Relaxed point defects in Sb4Se3S3 (Pmc21)

Each is one defect in a periodic cell, named by the atoms that it adds and removes. Nearby atoms may have rearranged, and its site needn't be the most stable one. Unless it was free, the lattice is the bulk crystal's, which may come from another functional.

Cr in place of one Sb atom (CrS18Sb23Se18, charge +3, atomic moments summing to 2 μB), relaxed in HSE06:
60
Lattice="0 11.4071 0 0 0 11.6107 11.7391 0 0" pbc="T T T"
Se 3.91 7.061 0.298
Se 7.8 7.057 0.3
Se 11.722 7.052 0.314
S 1.97 2.226 1.03
S 5.872 2.222 1.006
S 9.783 2.216 1.038
Sb 5.848 9.02 1.28
Sb 9.766 9.05 1.273
Sb 1.944 9.052 1.268
Se 3.897 10.827 2.06
Se 7.812 10.823 2.074
Se 11.734 10.825 2.074
S 5.861 5.048 3.02
S 1.724 4.886 3.227
S 10.048 4.877 3.203
Sb 3.821 3.35 3.67
Sb 7.915 3.321 3.677
S 3.85 7.796 4.018
S 7.926 7.759 3.998
S 0.026 7.872 3.978
Cr 0.007 3.492 4.153
Se 5.904 1.421 4.7
Se 1.746 1.666 4.654
Se 9.993 1.674 4.66
Sb 5.885 6.417 5.019
Sb 1.923 6.614 5.045
Sb 9.853 6.591 5.001
Sb 3.925 10.346 5.632
Sb 0.005 10.295 5.703
Sb 7.851 10.394 5.683
Se 3.936 4.345 6.066
Se 7.827 4.357 6.057
Se 11.715 4.601 6.257
S 1.957 9.116 6.773
S 9.809 9.109 6.788
S 5.884 9.287 6.777
Sb 5.881 2.489 7.025
Sb 1.959 2.323 7.135
Sb 9.813 2.326 7.155
Se 0.01 0.551 7.849
Se 3.848 0.593 7.761
Se 7.915 0.611 7.806
S 5.867 6.342 8.841
S 1.935 6.331 8.896
S 9.771 6.327 8.903
Sb 7.808 8.036 9.528
Sb 11.705 8.024 9.538
Sb 3.869 8.054 9.531
S 3.863 3.538 9.765
S 7.82 3.532 9.776
S 11.704 3.523 9.849
Se 1.953 10.013 10.512
Se 5.853 9.999 10.531
Se 9.77 10.018 10.521
Sb 5.855 4.785 10.787
Sb 1.94 4.778 10.859
Sb 9.759 4.776 10.871
Sb 3.91 1.034 11.54
Sb -0.001 1.041 11.562
Sb 7.83 1.019 11.555

Cr in place of one Sb atom (CrS18Sb23Se18, charge +2, atomic moments summing to 1.3 μB), relaxed in HSE06:
60
Lattice="0 11.4071 0 0 0 11.6107 11.7391 0 0" pbc="T T T"
Se 11.726 7.042 0.308
Se 3.908 7.061 0.287
Se 7.808 7.059 0.297
S 1.966 2.207 1.015
S 5.873 2.187 0.996
S 9.793 2.203 1.02
Sb 1.944 9.033 1.278
Sb 5.859 9.007 1.294
Sb 9.773 9.023 1.301
Se 0.003 10.817 2.073
Se 3.888 10.819 2.066
Se 7.823 10.817 2.069
S 5.86 5.064 3.024
S 1.735 4.891 3.204
S 10.017 4.914 3.198
Sb 3.816 3.339 3.689
Sb 7.921 3.364 3.661
S 3.821 7.801 3.986
S 7.875 7.803 3.97
S 0.019 7.861 4.009
Cr 0.008 3.475 4.095
Se 9.991 1.663 4.597
Se 5.892 1.407 4.69
Se 1.767 1.671 4.7
Sb 5.879 6.509 4.976
Sb 1.915 6.588 5.041
Sb 9.79 6.58 5.063
Sb -0.001 10.309 5.726
Sb 3.932 10.396 5.694
Sb 7.843 10.396 5.689
Se 7.814 4.356 6.045
Se 3.936 4.338 6.068
Se 11.736 4.451 6.289
S 1.951 9.161 6.818
S 5.898 9.243 6.761
S 9.774 9.17 6.82
Sb 5.875 2.429 7.032
Sb 9.851 2.391 7.068
Sb 1.954 2.448 7.171
Se 3.892 0.589 7.786
Se 7.923 0.636 7.791
Se 11.735 0.606 7.826
S 1.947 6.326 8.903
S 5.868 6.334 8.857
S 9.768 6.326 8.905
Sb 7.808 8.037 9.52
Sb 11.706 8.033 9.534
Sb 3.869 8.051 9.519
S 3.881 3.534 9.775
S 7.823 3.533 9.774
S 11.711 3.521 9.844
Se 1.95 9.993 10.515
Se 5.862 9.998 10.544
Se 9.774 9.989 10.54
Sb 5.867 4.774 10.796
Sb 1.952 4.769 10.863
Sb 9.762 4.771 10.867
Sb 0.004 1.022 11.543
Sb 3.912 1.002 11.534
Sb 7.835 0.989 11.547

Cr in place of one Sb atom (CrS18Sb23Se18, atomic moments summing to 2.7 μB), relaxed in HSE06:
60
Lattice="0 11.4071 0 0 0 11.6107 11.7391 0 0" pbc="T T T"
Se 0.003 7.045 0.276
Se 3.933 7.07 0.271
Se 7.826 7.063 0.268
S 2.005 2.205 1.001
S 5.908 2.196 0.98
S 9.821 2.203 1.014
Sb 1.983 8.996 1.338
Sb 5.891 8.988 1.332
Sb 9.804 8.997 1.339
Se 0.017 10.806 2.092
Se 3.924 10.81 2.067
Se 7.844 10.808 2.083
S 5.861 5.032 2.983
S 1.726 4.892 3.184
S 10.008 4.901 3.184
Sb 3.796 3.332 3.676
Sb 7.92 3.334 3.675
S 3.849 7.795 3.92
S 7.888 7.793 3.951
S 0.007 7.856 4.007
Cr 11.732 3.462 4.059
Se 5.87 1.391 4.703
Se 1.752 1.666 4.689
Se 9.955 1.675 4.689
Sb 5.872 6.511 4.92
Sb 1.945 6.584 5.037
Sb 9.806 6.57 5.045
Sb 3.889 10.408 5.702
Sb 7.807 10.418 5.723
Sb 11.711 10.372 5.762
Se 3.922 4.34 6.038
Se 7.792 4.351 6.032
Se 11.727 4.434 6.271
S 5.833 9.214 6.731
S 1.912 9.193 6.82
S 9.759 9.189 6.829
Sb 5.85 2.354 7.081
Sb 1.902 2.514 7.141
Sb 9.806 2.519 7.147
Se 3.86 0.594 7.78
Se 7.857 0.606 7.799
Se 11.722 0.649 7.839
S 5.871 6.349 8.836
S 1.961 6.343 8.875
S 9.774 6.338 8.874
Sb 7.827 8.039 9.509
Sb 11.734 8.042 9.524
Sb 3.897 8.05 9.513
S 3.887 3.543 9.765
S 7.817 3.538 9.769
S 11.723 3.539 9.837
Se 1.963 9.967 10.563
Se 5.88 9.981 10.573
Se 9.791 9.971 10.568
Sb 1.951 4.794 10.845
Sb 5.857 4.793 10.793
Sb 9.758 4.795 10.847
Sb 0.03 0.974 11.579
Sb 3.946 0.973 11.554
Sb 7.864 0.965 11.569

Cr in place of one Sb atom (CrS18Sb23Se18, charge -1, atomic moments summing to 3.4 μB), loosely relaxed in HSE06:
60
Lattice="0 11.4071 0 0 0 11.6107 11.7391 0 0" pbc="T T T"
Se 0.004 7.041 0.287
Se 3.933 7.075 0.29
Se 7.824 7.069 0.288
S 2.024 2.186 1.006
S 5.91 2.176 0.983
S 9.809 2.185 1.019
Sb 1.982 9.002 1.358
Sb 5.893 8.983 1.353
Sb 9.809 9 1.355
Se 0.015 10.816 2.099
Se 3.922 10.814 2.072
Se 7.848 10.809 2.091
S 5.863 5.03 2.97
S 1.799 4.9 3.065
S 9.932 4.91 3.066
Sb 3.789 3.319 3.654
Sb 7.932 3.324 3.653
Cr 11.732 3.442 3.921
S 0.003 7.826 3.939
S 3.859 7.808 3.908
S 7.874 7.81 3.94
Se 5.864 1.341 4.739
Se 1.777 1.644 4.68
Se 9.928 1.648 4.679
Sb 1.941 6.531 4.943
Sb 5.872 6.529 4.891
Sb 9.805 6.519 4.956
Sb 3.885 10.434 5.753
Sb 7.794 10.442 5.78
Sb 11.707 10.408 5.824
Se 3.921 4.346 6.004
Se 7.792 4.359 5.997
Se 11.72 4.511 6.414
S 5.821 9.175 6.729
S 1.899 9.179 6.835
S 9.767 9.176 6.843
Sb 5.851 2.253 7.127
Sb 1.858 2.632 7.069
Sb 9.852 2.641 7.07
Se 3.857 0.583 7.83
Se 11.719 0.709 7.83
Se 7.848 0.588 7.853
S 1.977 6.338 8.903
S 5.874 6.346 8.864
S 9.76 6.333 8.897
Sb 0.001 8.03 9.526
Sb 7.836 8.04 9.521
Sb 3.902 8.054 9.528
S 3.894 3.549 9.788
S 7.812 3.544 9.786
S 11.725 3.531 9.899
Se 1.954 9.962 10.57
Se 5.885 9.975 10.588
Se 9.806 9.971 10.575
Sb 5.859 4.785 10.818
Sb 1.959 4.799 10.883
Sb 9.749 4.799 10.879
Sb 3.956 0.964 11.543
Sb 7.864 0.948 11.561
Sb 0.034 0.986 11.581

Cr in place of one Sb atom (CrS18Sb23Se18, charge +1, atomic moments summing to 2 μB), loosely relaxed in HSE06:
60
Lattice="0 11.4071 0 0 0 11.6107 11.7391 0 0" pbc="T T T"
Se 0.001 7.049 0.271
Se 3.936 7.057 0.261
Se 7.817 7.058 0.264
S 2.005 2.223 1.023
S 5.909 2.22 0.997
S 9.812 2.22 1.031
Sb 1.983 9.008 1.322
Sb 5.891 8.993 1.318
Sb 9.795 8.999 1.324
Se 0.016 10.805 2.082
Se 3.925 10.813 2.075
Se 7.839 10.809 2.083
S 5.885 5.055 3.016
S 1.706 4.883 3.213
S 9.996 4.916 3.214
Sb 3.78 3.312 3.697
Sb 7.898 3.37 3.664
S 3.816 7.762 3.968
S 7.867 7.813 3.996
S 0.003 7.859 4
Cr 11.724 3.464 4.094
Se 9.975 1.648 4.623
Se 5.865 1.404 4.696
Se 1.759 1.67 4.71
Sb 5.864 6.494 4.979
Sb 1.895 6.587 5.043
Sb 9.793 6.587 5.075
Sb 7.836 10.367 5.644
Sb 11.724 10.348 5.727
Sb 3.92 10.422 5.683
Se 3.913 4.34 6.067
Se 7.81 4.343 6.063
Se 11.718 4.453 6.297
S 5.878 9.249 6.743
S 1.937 9.17 6.784
S 9.764 9.185 6.807
Sb 5.86 2.404 7.054
Sb 9.807 2.394 7.084
Sb 1.94 2.476 7.182
Se 3.873 0.588 7.787
Se 7.892 0.615 7.762
Se 11.727 0.612 7.832
S 5.87 6.353 8.82
S 1.952 6.339 8.86
S 9.774 6.345 8.869
Sb 3.884 8.05 9.513
Sb 7.824 8.046 9.511
Sb 11.727 8.041 9.52
S 3.88 3.532 9.763
S 7.825 3.528 9.759
S 11.716 3.526 9.839
Se 1.962 9.984 10.554
Se 5.869 9.982 10.562
Se 9.794 9.98 10.562
Sb 1.948 4.797 10.833
Sb 5.858 4.795 10.769
Sb 9.757 4.794 10.835
Sb 0.028 1.005 11.595
Sb 3.943 0.994 11.574
Sb 7.857 0.991 11.58
